Relaxed structures from a DFT study of B on Si's site at the C core of the basal 30° Shockley partial in SiC (P63mc)

They can include metastable forms and reference structures, such as a clean host or a free molecule. Learned potentials proposed many of the starting structures, and made any amorphous part.

The defect in the dipole's cell (BC448Si447, net moment 1 μB), relaxed in r2SCAN:
896
Lattice="19.1785 -20.1684 -0.681 18.2296 20.1684 0.7312 0 0 12.3107" pbc="T T T"
Si 17.143 0.31 0.033
Si 20.816 -2.198 0.135
C 15.402 -0.338 0.091
B 11.934 -0.18 0.096
C 17.273 -17.956 0.192
Si 20.839 -17.331 0.196
C 20.889 -15.441 0.249
C 20.897 -5.352 0.244
Si 19.106 -4.729 0.232
C 19.052 -2.834 0.161
C 24.431 -2.798 0.186
Si 15.495 -2.226 0.198
Si 26.208 -2.135 0.197
C 15.554 -15.434 0.287
Si 19.115 -14.808 0.261
C 19.142 -12.913 0.292
C 24.501 -12.923 0.314
Si 15.586 -12.289 0.327
Si 20.926 -12.288 0.292
C 15.594 -10.405 0.327
C 20.933 -10.397 0.303
Si 17.371 -9.773 0.304
Si 22.714 -9.76 0.324
C 17.364 -7.881 0.287
C 22.707 -7.859 0.318
Si 15.585 -7.265 0.302
Si 20.919 -7.243 0.285
C 15.567 -5.382 0.276
Si 13.787 -4.768 0.318
Si 24.473 -4.694 0.279
C 13.751 -2.882 0.285
C 13.807 -12.904 0.366
C 10.258 -10.392 0.43
C 26.287 -10.398 0.384
Si 12.038 -9.777 0.379
Si 28.071 -9.764 0.449
C 12.035 -7.896 0.361
Si 10.255 -7.289 0.422
Si 26.285 -7.208 0.392
C 10.253 -5.418 0.428
C 26.281 -5.296 0.359
Si 10.273 -2.314 0.359
C 28.067 -7.852 0.476
Si 8.489 -4.78 0.501
Si 29.897 -4.697 0.543
C 8.504 -2.893 0.544
C 31.675 -5.348 0.596
C 29.942 -2.799 0.604
Si 8.737 0.256 0.613
C 3.227 -2.842 0.669
Si 5.007 -2.218 0.655
Si 31.756 -2.19 0.69
C 5.087 -0.324 0.752
C 31.882 -0.296 0.838
Si 3.335 0.314 0.779
Si 35.425 0.322 0.839
Si 30.144 0.345 0.911
C 3.43 2.204 0.874
Si 7.052 2.791 0.938
C 8.851 2.127 0.985
C 30.203 2.243 1.026
Si 33.742 2.845 0.962
C 7.089 4.69 0.994
Si 5.303 5.341 0.964
Si 7.109 7.867 1.04
Si 28.48 2.971 1.143
Si 10.693 5.299 1.114
Si 32.019 5.374 1.071
C 10.689 7.215 1.12
C 12.489 4.67 1.242
C 28.491 4.827 1.164
Si 26.71 5.42 1.241
C 26.709 7.297 1.233
Si 12.471 7.854 1.201
Si 28.488 7.903 1.174
C 12.465 9.755 1.213
Si 24.928 10.4 1.23
C 24.931 12.282 1.226
Si 12.474 12.925 1.247
C 24.997 2.253 1.316
Si 12.512 2.74 1.336
C 23.181 4.753 1.322
Si 16.074 5.347 1.322
Si 21.403 5.373 1.341
C 16.051 7.244 1.279
C 21.384 7.265 1.309
Si 17.827 7.876 1.302
Si 23.154 7.897 1.285
C 17.818 9.765 1.291
C 23.15 9.777 1.267
Si 14.249 10.391 1.259
Si 19.597 10.4 1.292
C 14.255 12.292 1.281
C 19.605 12.294 1.301
Si 17.829 12.916 1.309
Si 23.161 12.911 1.272
C 17.856 14.806 1.34
C 23.179 14.795 1.304
Si 16.084 15.44 1.339
Si 21.415 15.433 1.34
Si 25.072 0.354 1.437
C 14.327 2.173 1.411
C 19.702 2.216 1.427
Si 17.912 2.836 1.424
Si 23.221 2.865 1.372
C 17.863 4.725 1.355
C 16.137 17.335 1.401
Si 17.927 17.965 1.419
C 23.34 -0.296 1.527
Si 19.803 0.321 1.536
C 18.008 19.86 1.497
C 12.615 -0.39 1.593
C 18.057 -0.323 1.576
Si 14.418 0.278 1.571
C 19.935 -17.958 1.721
Si 18.17 -17.328 1.74
C 16.396 -2.85 1.737
C 21.729 -2.821 1.697
Si 18.15 -2.211 1.689
Si 23.5 -2.18 1.69
C 18.217 -15.439 1.794
Si 16.448 -14.806 1.825
Si 21.793 -14.813 1.798
C 21.819 -12.914 1.829
Si 18.253 -12.29 1.836
C 18.261 -10.402 1.842
Si 20.04 -9.767 1.839
C 20.032 -7.871 1.826
Si 18.249 -7.253 1.819
C 18.227 -5.366 1.783
C 23.582 -5.332 1.82
Si 16.443 -4.743 1.797
Si 21.782 -4.716 1.777
C 27.207 -2.719 1.817
Si 12.835 -2.261 1.814
C 16.472 -12.913 1.856
Si 12.925 -12.276 1.916
Si 23.606 -12.291 1.851
C 12.929 -10.399 1.91
C 23.61 -10.393 1.869
Si 14.704 -9.774 1.87
Si 25.393 -9.756 1.913
C 14.697 -7.884 1.851
C 25.388 -7.844 1.92
Si 12.915 -7.272 1.888
Si 23.598 -7.228 1.861
C 12.897 -5.388 1.874
Si 27.192 -4.652 1.904
Si 9.365 -9.776 1.978
C 9.364 -7.9 1.967
Si 7.592 -7.275 2.025
Si 28.966 -7.221 2.033
C 7.603 -5.397 2.048
Si 11.116 -4.77 1.953
C 11.073 -2.85 1.966
C 28.977 -5.315 2.051
Si 5.843 -4.747 2.109
Si 7.674 -2.252 2.125
Si 29.053 -2.158 2.145
Si 32.584 -4.721 2.16
C 5.885 -2.852 2.168
C 32.635 -2.823 2.228
Si 2.354 -2.207 2.218
C 7.846 -0.36 2.201
Si 34.435 -2.2 2.267
C 2.427 -0.312 2.295
Si 0.673 0.32 2.317
Si 6.039 0.291 2.279
Si 27.635 0.55 2.348
C 34.525 -0.305 2.367
Si 32.765 0.33 2.403
C 6.129 2.178 2.445
Si 4.347 2.822 2.43
C 29.275 -0.292 2.456
C 32.847 2.22 2.497
C 4.395 4.715 2.487
Si 9.782 2.729 2.611
Si 31.094 2.861 2.567
C 9.791 4.647 2.62
C 31.126 4.75 2.616
Si 8.001 5.313 2.556
C 8.007 7.226 2.582
Si 9.792 7.852 2.649
C 27.62 2.369 2.706
Si 29.371 5.418 2.696
C 29.377 7.295 2.705
C 9.787 9.758 2.677
Si 11.57 10.394 2.742
Si 25.851 2.918 2.825
C 25.827 4.791 2.799
Si 13.39 5.319 2.788
Si 24.053 5.397 2.845
C 13.373 7.226 2.752
C 18.72 7.255 2.847
C 24.043 7.282 2.821
Si 15.152 7.863 2.805
Si 20.493 7.885 2.845
Si 25.818 7.903 2.778
C 15.143 9.758 2.804
C 20.486 9.771 2.83
C 25.816 9.777 2.761
Si 16.925 10.394 2.827
Si 22.263 10.403 2.811
C 11.57 12.302 2.771
C 16.933 12.292 2.842
C 22.27 12.292 2.813
Si 15.154 12.916 2.83
Si 20.498 12.916 2.84
C 11.602 2.116 2.88
C 22.353 2.231 2.93
Si 15.229 2.814 2.94
C 15.186 4.706 2.859
C 20.525 4.736 2.892
Si 18.743 5.36 2.887
C 15.181 14.809 2.862
C 20.521 14.803 2.872
Si 18.753 15.437 2.889
C 18.801 17.331 2.947
C 26.053 -0.246 2.991
Si 22.443 0.336 3.047
C 17.03 2.203 2.971
Si 20.573 2.848 2.951
C 15.384 -0.339 3.12
C 20.696 -0.311 3.094
Si 17.135 0.308 3.083
C 19.049 -2.833 3.243
Si 20.813 -2.198 3.215
Si 11.77 0.229 3.248
C 17.273 -17.956 3.27
Si 20.839 -17.332 3.272
C 20.89 -15.441 3.327
Si 19.115 -14.809 3.338
C 20.896 -5.352 3.323
Si 19.105 -4.728 3.311
C 13.745 -2.876 3.341
C 24.448 -2.785 3.263
Si 15.49 -2.224 3.261
Si 26.236 -2.116 3.281
C 15.555 -15.434 3.364
C 13.808 -12.904 3.444
C 19.142 -12.913 3.37
C 24.5 -12.921 3.391
Si 15.587 -12.289 3.403
Si 20.926 -12.288 3.37
C 15.594 -10.405 3.403
C 20.933 -10.397 3.381
Si 17.371 -9.773 3.381
Si 22.714 -9.761 3.402
C 12.035 -7.896 3.439
C 17.364 -7.88 3.363
C 22.706 -7.86 3.396
Si 15.585 -7.264 3.38
Si 20.919 -7.243 3.364
C 15.565 -5.379 3.351
C 26.283 -5.296 3.435
Si 13.785 -4.766 3.391
Si 24.479 -4.687 3.356
C 10.257 -10.39 3.509
C 26.288 -10.4 3.461
Si 12.038 -9.777 3.455
Si 28.071 -9.765 3.526
Si 10.254 -7.291 3.492
Si 26.286 -7.208 3.468
C 10.249 -5.421 3.5
C 28.067 -7.852 3.553
Si 8.479 -4.792 3.591
Si 29.895 -4.698 3.626
Si 10.23 -2.325 3.608
C 31.674 -5.349 3.675
C 8.476 -2.92 3.653
C 3.227 -2.842 3.74
C 29.938 -2.801 3.694
Si 5.006 -2.219 3.724
Si 31.751 -2.186 3.775
C 5.092 -0.324 3.795
Si 3.336 0.314 3.836
Si 8.597 0.263 3.85
C 31.863 -0.292 3.934
Si 35.427 0.322 3.917
C 3.431 2.204 3.949
Si 30.104 0.353 4.006
Si 7.04 2.806 4.022
Si 33.742 2.846 4.039
Si 5.301 5.346 4.042
C 8.816 2.14 4.082
C 30.206 2.241 4.11
C 7.083 4.698 4.073
Si 32.02 5.374 4.148
Si 7.111 7.864 4.116
C 10.214 -0.515 4.163
Si 28.475 2.928 4.23
C 28.486 4.803 4.246
Si 10.698 5.298 4.19
C 10.689 7.213 4.196
C 12.499 4.681 4.318
Si 26.712 5.415 4.32
C 26.71 7.295 4.311
Si 12.472 7.851 4.277
Si 28.488 7.906 4.253
C 12.465 9.754 4.29
C 23.15 9.778 4.344
Si 14.249 10.39 4.336
Si 24.928 10.401 4.307
C 24.932 12.283 4.303
Si 12.474 12.925 4.324
Si 23.161 12.911 4.348
C 24.996 2.262 4.39
Si 12.533 2.785 4.411
Si 23.222 2.866 4.447
C 17.861 4.723 4.432
C 23.181 4.754 4.399
Si 16.072 5.344 4.398
Si 21.403 5.373 4.418
C 16.05 7.243 4.356
C 21.383 7.265 4.386
Si 17.826 7.875 4.379
Si 23.154 7.897 4.362
C 17.818 9.765 4.369
Si 19.597 10.399 4.37
C 14.254 12.292 4.358
C 19.605 12.293 4.379
Si 17.83 12.916 4.386
C 17.856 14.806 4.418
C 23.179 14.794 4.377
Si 16.085 15.439 4.417
Si 21.414 15.433 4.414
Si 25.111 0.371 4.498
C 14.353 2.187 4.489
C 19.698 2.215 4.505
Si 17.909 2.833 4.501
C 16.137 17.335 4.478
Si 17.928 17.965 4.497
C 23.36 -0.287 4.588
Si 19.789 0.32 4.613
C 18.009 19.86 4.576
C 12.838 -0.371 4.729
C 18.03 -0.32 4.654
Si 14.528 0.293 4.655
C 19.937 -17.959 4.798
Si 18.171 -17.329 4.817
C 16.38 -2.842 4.816
C 21.732 -2.818 4.772
Si 18.139 -2.208 4.767
Si 23.504 -2.172 4.763
C 18.218 -15.439 4.872
Si 16.448 -14.806 4.903
Si 21.791 -14.809 4.876
C 16.472 -12.912 4.934
C 21.818 -12.912 4.907
Si 18.253 -12.289 4.914
Si 23.606 -12.291 4.929
C 18.26 -10.401 4.92
C 23.61 -10.393 4.947
Si 14.709 -9.778 4.948
Si 20.039 -9.767 4.917
C 14.707 -7.895 4.928
C 20.03 -7.87 4.904
Si 18.246 -7.252 4.897
Si 23.598 -7.227 4.937
C 18.222 -5.363 4.862
C 23.583 -5.332 4.895
Si 16.436 -4.737 4.875
Si 21.784 -4.714 4.854
C 27.198 -2.729 4.898
Si 12.873 -2.264 4.885
Si 12.925 -12.275 4.993
C 12.93 -10.397 4.988
Si 25.394 -9.756 4.99
C 9.366 -7.892 5.046
C 25.389 -7.844 4.997
Si 12.932 -7.288 4.966
C 12.929 -5.421 4.951
Si 11.156 -4.841 5.026
Si 27.189 -4.655 4.982
C 11.168 -3.013 5.03
Si 9.366 -9.772 5.057
Si 7.59 -7.278 5.106
Si 28.966 -7.222 5.11
C 7.593 -5.405 5.131
C 28.974 -5.319 5.129
Si 5.832 -4.755 5.188
Si 32.586 -4.722 5.237
C 5.848 -2.868 5.248
Si 7.606 -2.25 5.206
Si 29.024 -2.146 5.224
C 32.64 -2.826 5.304
Si 2.361 -2.207 5.296
Si 34.438 -2.2 5.344
C 7.619 -0.356 5.305
C 2.446 -0.311 5.373
C 34.532 -0.305 5.442
Si 0.681 0.319 5.395
Si 5.934 0.306 5.374
C 29.163 -0.261 5.517
Si 32.777 0.331 5.472
C 6.104 2.192 5.524
Si 4.336 2.834 5.51
C 32.851 2.221 5.574
Si 31.098 2.864 5.641
C 4.389 4.723 5.565
Si 8.003 5.314 5.633
Si 9.8 2.743 5.682
C 9.796 4.656 5.697
C 31.128 4.752 5.693
C 8.008 7.226 5.66
Si 9.793 7.852 5.726
C 27.591 2.373 5.779
Si 29.372 5.42 5.765
C 13.372 7.228 5.831
C 29.378 7.296 5.78
C 9.787 9.758 5.754
C 25.817 9.78 5.838
Si 11.57 10.395 5.819
C 11.57 12.303 5.848
C 10.247 -0.518 5.902
C 11.636 2.153 5.946
Si 25.836 2.929 5.9
C 15.187 4.711 5.941
C 25.821 4.798 5.878
Si 13.39 5.323 5.869
Si 24.05 5.401 5.923
C 18.721 7.255 5.924
C 24.042 7.285 5.899
Si 15.153 7.864 5.883
Si 20.493 7.885 5.922
Si 25.818 7.904 5.855
C 15.144 9.759 5.881
C 20.487 9.771 5.907
Si 16.926 10.394 5.905
Si 22.263 10.404 5.888
C 16.934 12.291 5.92
C 22.271 12.293 5.891
Si 15.155 12.916 5.907
Si 20.498 12.917 5.918
C 15.182 14.808 5.94
C 20.522 14.804 5.95
C 25.947 -0.283 6.047
C 22.356 2.231 6.007
Si 15.231 2.821 6.025
Si 20.574 2.847 6.028
C 20.526 4.736 5.969
Si 18.744 5.36 5.964
Si 18.754 15.438 5.967
C 18.804 17.333 6.025
Si 22.452 0.336 6.114
Si 27.59 0.554 6.142
C 17.03 2.206 6.055
C 15.384 -0.329 6.245
C 20.7 -0.31 6.167
Si 11.868 0.266 6.2
Si 17.136 0.311 6.187
C 17.273 -17.956 6.348
C 19.048 -2.832 6.317
C 24.431 -2.798 6.341
Si 20.814 -2.198 6.29
Si 20.838 -17.331 6.351
C 15.554 -15.434 6.442
C 20.889 -15.441 6.404
Si 19.115 -14.808 6.416
C 19.142 -12.913 6.447
Si 20.926 -12.288 6.447
C 17.362 -7.878 6.443
Si 20.918 -7.242 6.441
C 15.562 -5.374 6.432
C 20.896 -5.351 6.399
Si 19.104 -4.727 6.388
Si 24.473 -4.694 6.434
C 13.738 -2.859 6.44
Si 15.487 -2.217 6.353
Si 26.208 -2.135 6.353
C 13.807 -12.904 6.522
C 24.502 -12.923 6.469
Si 15.586 -12.288 6.482
C 15.594 -10.404 6.483
C 20.933 -10.396 6.459
C 26.288 -10.399 6.538
Si 12.038 -9.775 6.535
Si 17.37 -9.771 6.46
Si 22.714 -9.76 6.479
C 12.035 -7.893 6.517
C 22.706 -7.858 6.473
Si 15.583 -7.26 6.458
Si 26.285 -7.208 6.547
C 26.281 -5.296 6.514
Si 13.781 -4.754 6.474
Si 10.253 -2.318 6.502
C 10.258 -10.391 6.586
Si 28.071 -9.764 6.603
C 28.067 -7.852 6.631
Si 10.255 -7.286 6.578
C 10.252 -5.414 6.585
Si 8.482 -4.784 6.657
Si 29.897 -4.697 6.699
C 8.49 -2.906 6.698
C 31.675 -5.348 6.752
C 3.226 -2.843 6.825
C 29.942 -2.799 6.759
Si 5.005 -2.219 6.811
Si 31.756 -2.19 6.846
Si 8.675 0.25 6.754
C 5.083 -0.325 6.912
Si 3.333 0.314 6.937
C 31.882 -0.296 6.993
Si 35.426 0.322 6.995
C 3.428 2.205 7.029
Si 30.144 0.345 7.066
C 8.849 2.119 7.141
Si 7.052 2.791 7.091
Si 33.742 2.845 7.118
C 7.09 4.689 7.149
Si 5.304 5.341 7.118
C 30.203 2.243 7.182
Si 32.019 5.374 7.226
Si 7.111 7.865 7.193
Si 28.48 2.972 7.298
C 28.491 4.827 7.32
Si 10.697 5.302 7.271
C 10.69 7.217 7.275
Si 28.488 7.904 7.33
C 12.496 4.686 7.403
Si 26.71 5.42 7.397
C 16.052 7.246 7.434
C 26.709 7.298 7.388
Si 12.472 7.858 7.353
Si 23.153 7.897 7.44
C 12.465 9.758 7.367
C 17.819 9.766 7.446
C 23.15 9.777 7.422
Si 14.249 10.392 7.414
Si 19.598 10.4 7.448
Si 24.927 10.4 7.386
C 14.255 12.293 7.436
C 24.931 12.281 7.383
Si 12.474 12.925 7.402
Si 23.161 12.91 7.428
C 24.996 2.253 7.471
Si 12.522 2.786 7.498
Si 23.221 2.865 7.527
C 17.863 4.726 7.51
C 23.181 4.753 7.477
Si 16.076 5.349 7.477
Si 21.402 5.373 7.497
C 21.383 7.265 7.464
Si 17.828 7.876 7.456
C 19.606 12.294 7.456
Si 17.83 12.916 7.464
C 17.856 14.806 7.496
C 23.178 14.793 7.46
Si 16.084 15.44 7.495
Si 21.414 15.433 7.495
Si 25.071 0.354 7.592
C 14.337 2.191 7.573
C 19.701 2.216 7.583
Si 17.913 2.836 7.58
C 16.137 17.335 7.557
Si 17.928 17.965 7.575
C 18.046 -0.32 7.735
C 23.339 -0.296 7.682
Si 19.798 0.321 7.692
C 18.009 19.86 7.653
Si 18.145 -2.208 7.845
Si 23.499 -2.18 7.845
Si 14.444 0.3 7.764
C 19.935 -17.958 7.877
Si 18.17 -17.328 7.895
C 18.218 -15.439 7.95
C 18.224 -5.363 7.939
Si 21.781 -4.716 7.932
C 16.388 -2.843 7.894
C 21.728 -2.821 7.852
C 12.659 -0.344 7.877
Si 16.448 -14.805 7.981
Si 21.793 -14.813 7.952
C 16.473 -12.913 8.012
C 21.819 -12.914 7.984
Si 18.253 -12.289 7.991
Si 23.606 -12.29 8.005
C 18.261 -10.401 7.997
C 23.61 -10.393 8.024
Si 14.703 -9.771 8.025
Si 20.039 -9.766 7.995
C 14.695 -7.88 8.006
C 20.031 -7.87 7.981
Si 12.915 -7.265 8.044
Si 18.248 -7.251 7.974
Si 23.598 -7.227 8.017
C 12.895 -5.376 8.03
C 23.581 -5.332 7.975
Si 16.44 -4.737 7.953
C 27.207 -2.719 7.972
Si 12.826 -2.226 7.974
Si 12.925 -12.276 8.071
C 12.929 -10.398 8.065
Si 9.365 -9.775 8.133
Si 25.393 -9.755 8.067
C 9.364 -7.899 8.122
C 25.388 -7.844 8.074
Si 11.115 -4.755 8.107
Si 27.192 -4.652 8.059
C 11.068 -2.828 8.118
Si 7.592 -7.275 8.182
Si 28.966 -7.221 8.188
C 7.602 -5.399 8.207
C 28.977 -5.315 8.206
Si 5.843 -4.747 8.265
Si 32.584 -4.72 8.315
C 5.885 -2.853 8.325
Si 7.675 -2.256 8.281
Si 29.053 -2.158 8.3
C 32.635 -2.823 8.384
Si 2.355 -2.207 8.375
Si 34.436 -2.2 8.423
C 7.846 -0.364 8.366
Si 6.04 0.29 8.441
C 2.43 -0.312 8.455
C 34.525 -0.305 8.522
Si 0.675 0.32 8.475
Si 27.635 0.55 8.503
C 29.275 -0.292 8.611
Si 32.765 0.33 8.558
C 6.128 2.178 8.598
Si 4.346 2.822 8.584
C 4.395 4.716 8.641
C 32.847 2.22 8.652
Si 31.094 2.861 8.723
Si 7.999 5.316 8.711
C 8.007 7.228 8.738
Si 9.781 2.735 8.767
C 9.789 4.654 8.774
C 31.126 4.75 8.771
Si 9.791 7.856 8.803
C 9.787 9.761 8.831
C 27.619 2.369 8.861
Si 13.397 5.343 8.937
Si 29.371 5.418 8.851
C 13.376 7.241 8.906
C 29.378 7.295 8.861
Si 25.818 7.904 8.934
C 25.816 9.778 8.916
Si 11.57 10.396 8.897
C 11.571 12.303 8.926
C 11.604 2.141 9.039
Si 25.851 2.918 8.981
C 15.189 4.715 9.016
C 20.525 4.736 9.048
C 25.827 4.792 8.954
Si 18.743 5.361 9.042
Si 24.053 5.397 9
C 18.72 7.256 9.003
C 24.043 7.282 8.977
Si 15.155 7.87 8.961
Si 20.493 7.885 9
C 15.146 9.762 8.959
C 20.487 9.771 8.985
Si 16.927 10.396 8.983
Si 22.263 10.404 8.966
C 16.934 12.293 8.998
C 22.27 12.292 8.969
Si 15.155 12.917 8.985
Si 20.498 12.916 8.996
C 15.181 14.81 9.018
C 20.521 14.803 9.028
Si 18.753 15.437 9.045
C 26.053 -0.246 9.145
C 17.032 2.206 9.13
C 22.353 2.231 9.086
Si 15.234 2.824 9.101
Si 20.573 2.848 9.107
C 18.801 17.332 9.103
C 20.695 -0.31 9.248
Si 22.442 0.336 9.202
C 15.378 -0.331 9.308
Si 17.134 0.311 9.253
C 17.273 -17.956 9.425
Si 20.841 -17.333 9.427
C 19.048 -2.833 9.397
C 24.448 -2.785 9.417
Si 15.488 -2.218 9.423
Si 20.813 -2.198 9.37
Si 26.236 -2.116 9.436
C 15.555 -15.434 9.519
C 20.89 -15.442 9.482
Si 19.116 -14.809 9.493
C 19.142 -12.913 9.525
C 24.498 -12.919 9.546
Si 20.926 -12.288 9.525
C 20.933 -10.397 9.536
Si 17.37 -9.772 9.536
C 17.362 -7.878 9.519
Si 15.583 -7.261 9.535
Si 20.918 -7.243 9.519
C 15.561 -5.374 9.507
C 20.896 -5.352 9.478
Si 13.781 -4.756 9.549
Si 19.104 -4.728 9.466
Si 24.479 -4.687 9.511
C 13.737 -2.857 9.502
Si 11.793 0.265 9.51
C 13.808 -12.904 9.599
Si 15.587 -12.289 9.558
C 15.594 -10.404 9.557
C 26.287 -10.397 9.615
Si 12.038 -9.776 9.61
Si 22.714 -9.761 9.557
C 12.034 -7.894 9.593
C 22.706 -7.86 9.551
Si 10.255 -7.287 9.646
Si 26.286 -7.208 9.623
C 26.283 -5.296 9.59
C 10.257 -10.39 9.664
Si 28.071 -9.763 9.681
C 28.068 -7.851 9.708
C 10.251 -5.416 9.654
Si 8.482 -4.786 9.746
C 31.674 -5.348 9.83
Si 29.895 -4.698 9.781
C 8.485 -2.911 9.81
C 29.938 -2.801 9.849
Si 10.239 -2.303 9.77
C 3.23 -2.841 9.897
Si 5.011 -2.218 9.882
Si 31.751 -2.186 9.93
C 5.106 -0.324 9.96
Si 3.344 0.313 9.996
Si 8.622 0.267 10.014
C 31.863 -0.292 10.089
Si 35.428 0.322 10.072
C 3.434 2.203 10.104
Si 30.104 0.353 10.162
C 8.807 2.15 10.232
Si 7.034 2.809 10.173
Si 33.742 2.846 10.195
C 7.079 4.702 10.227
Si 5.298 5.348 10.196
C 30.206 2.241 10.266
Si 10.695 5.311 10.342
Si 32.02 5.374 10.303
C 10.688 7.223 10.35
Si 7.109 7.868 10.27
C 10.25 -0.493 10.362
Si 28.475 2.928 10.385
C 28.486 4.803 10.401
Si 12.473 7.857 10.432
Si 28.488 7.906 10.408
C 12.466 9.757 10.446
C 24.997 2.263 10.545
Si 12.538 2.828 10.537
C 12.504 4.718 10.462
Si 26.712 5.415 10.475
C 16.05 7.246 10.513
C 21.384 7.266 10.541
C 26.71 7.295 10.466
Si 17.827 7.876 10.535
Si 23.154 7.897 10.517
C 17.818 9.766 10.524
C 23.151 9.778 10.5
Si 14.25 10.392 10.492
Si 19.597 10.4 10.526
Si 24.928 10.401 10.463
C 14.255 12.293 10.514
C 19.606 12.294 10.534
C 24.932 12.284 10.459
Si 12.474 12.925 10.48
Si 17.83 12.916 10.542
Si 23.162 12.911 10.504
C 23.18 14.795 10.534
C 14.344 2.192 10.643
Si 23.222 2.866 10.602
C 17.862 4.725 10.589
C 23.181 4.755 10.554
Si 16.073 5.348 10.556
Si 21.403 5.374 10.574
C 17.856 14.806 10.574
Si 16.085 15.439 10.572
Si 21.416 15.434 10.571
C 16.137 17.335 10.634
C 23.361 -0.287 10.742
Si 25.111 0.371 10.653
C 19.699 2.216 10.662
Si 17.91 2.835 10.659
Si 17.928 17.965 10.652
C 18.009 19.86 10.732
C 18.038 -0.32 10.812
Si 19.793 0.32 10.77
C 21.733 -2.818 10.926
Si 18.142 -2.209 10.922
Si 23.505 -2.172 10.918
Si 14.506 0.294 10.855
C 19.938 -17.959 10.954
Si 18.171 -17.329 10.973
C 18.218 -15.44 11.027
Si 21.791 -14.81 11.031
C 18.223 -5.364 11.017
C 23.583 -5.332 11.05
Si 16.438 -4.739 11.031
Si 21.784 -4.714 11.009
C 16.384 -2.845 10.97
C 12.799 -0.339 11.044
Si 16.448 -14.806 11.058
C 16.472 -12.912 11.089
C 21.818 -12.912 11.062
Si 12.925 -12.275 11.148
Si 18.253 -12.29 11.069
Si 23.606 -12.29 11.084
C 12.93 -10.398 11.142
C 18.261 -10.402 11.074
C 23.61 -10.393 11.102
Si 14.709 -9.778 11.102
Si 20.039 -9.767 11.072
Si 25.394 -9.755 11.146
C 14.707 -7.895 11.083
C 20.03 -7.871 11.059
Si 12.931 -7.29 11.12
Si 18.247 -7.253 11.052
Si 23.598 -7.227 11.093
C 12.928 -5.422 11.106
Si 27.189 -4.655 11.137
C 27.198 -2.729 11.053
Si 12.874 -2.267 11.061
Si 9.367 -9.772 11.211
C 9.367 -7.892 11.2
C 25.389 -7.843 11.152
Si 11.155 -4.841 11.182
C 11.169 -3.011 11.191
Si 7.591 -7.275 11.261
Si 28.966 -7.222 11.266
C 7.596 -5.401 11.287
C 28.974 -5.319 11.285
Si 5.836 -4.752 11.344
Si 32.585 -4.722 11.392
C 5.857 -2.864 11.405
Si 7.618 -2.244 11.363
Si 29.024 -2.146 11.379
C 32.64 -2.826 11.459
Si 2.362 -2.207 11.452
Si 34.437 -2.2 11.499
C 7.663 -0.352 11.48
C 2.447 -0.311 11.528
Si 5.962 0.305 11.538
C 34.531 -0.305 11.597
Si 0.682 0.319 11.55
Si 32.777 0.331 11.627
C 29.163 -0.261 11.672
C 6.108 2.192 11.68
C 32.851 2.221 11.729
Si 4.339 2.833 11.665
C 4.39 4.723 11.72
Si 9.763 2.774 11.822
Si 31.098 2.864 11.797
C 9.779 4.684 11.848
C 31.128 4.752 11.848
Si 7.991 5.328 11.788
C 8.002 7.235 11.815
C 27.591 2.373 11.935
Si 29.372 5.42 11.92
C 29.378 7.296 11.935
Si 9.791 7.855 11.882
C 9.787 9.76 11.91
C 25.821 4.798 12.033
Si 13.39 5.326 12.026
C 13.372 7.231 11.989
Si 15.153 7.866 12.04
Si 25.818 7.904 12.011
C 15.144 9.76 12.037
C 25.817 9.779 11.993
Si 11.57 10.395 11.976
Si 22.263 10.404 12.044
C 11.57 12.303 12.004
C 22.271 12.294 12.046
C 10.406 -0.455 12.073
C 11.59 2.363 12.056
Si 25.836 2.929 12.055
C 15.185 4.711 12.097
C 20.527 4.736 12.125
Si 18.744 5.361 12.12
Si 24.05 5.401 12.078
C 18.721 7.255 12.08
C 24.042 7.285 12.054
Si 20.494 7.885 12.078
C 20.487 9.772 12.063
Si 16.926 10.395 12.061
C 16.934 12.292 12.075
Si 15.155 12.916 12.063
Si 20.498 12.917 12.074
C 15.182 14.808 12.095
C 20.522 14.805 12.105
Si 18.754 15.438 12.122
C 25.947 -0.283 12.202
C 17.028 2.205 12.21
C 22.357 2.231 12.162
Si 15.225 2.819 12.18
Si 20.575 2.847 12.184
C 18.804 17.333 12.181
C 20.704 -0.31 12.322
Si 22.455 0.336 12.269
Si 27.59 0.554 12.298
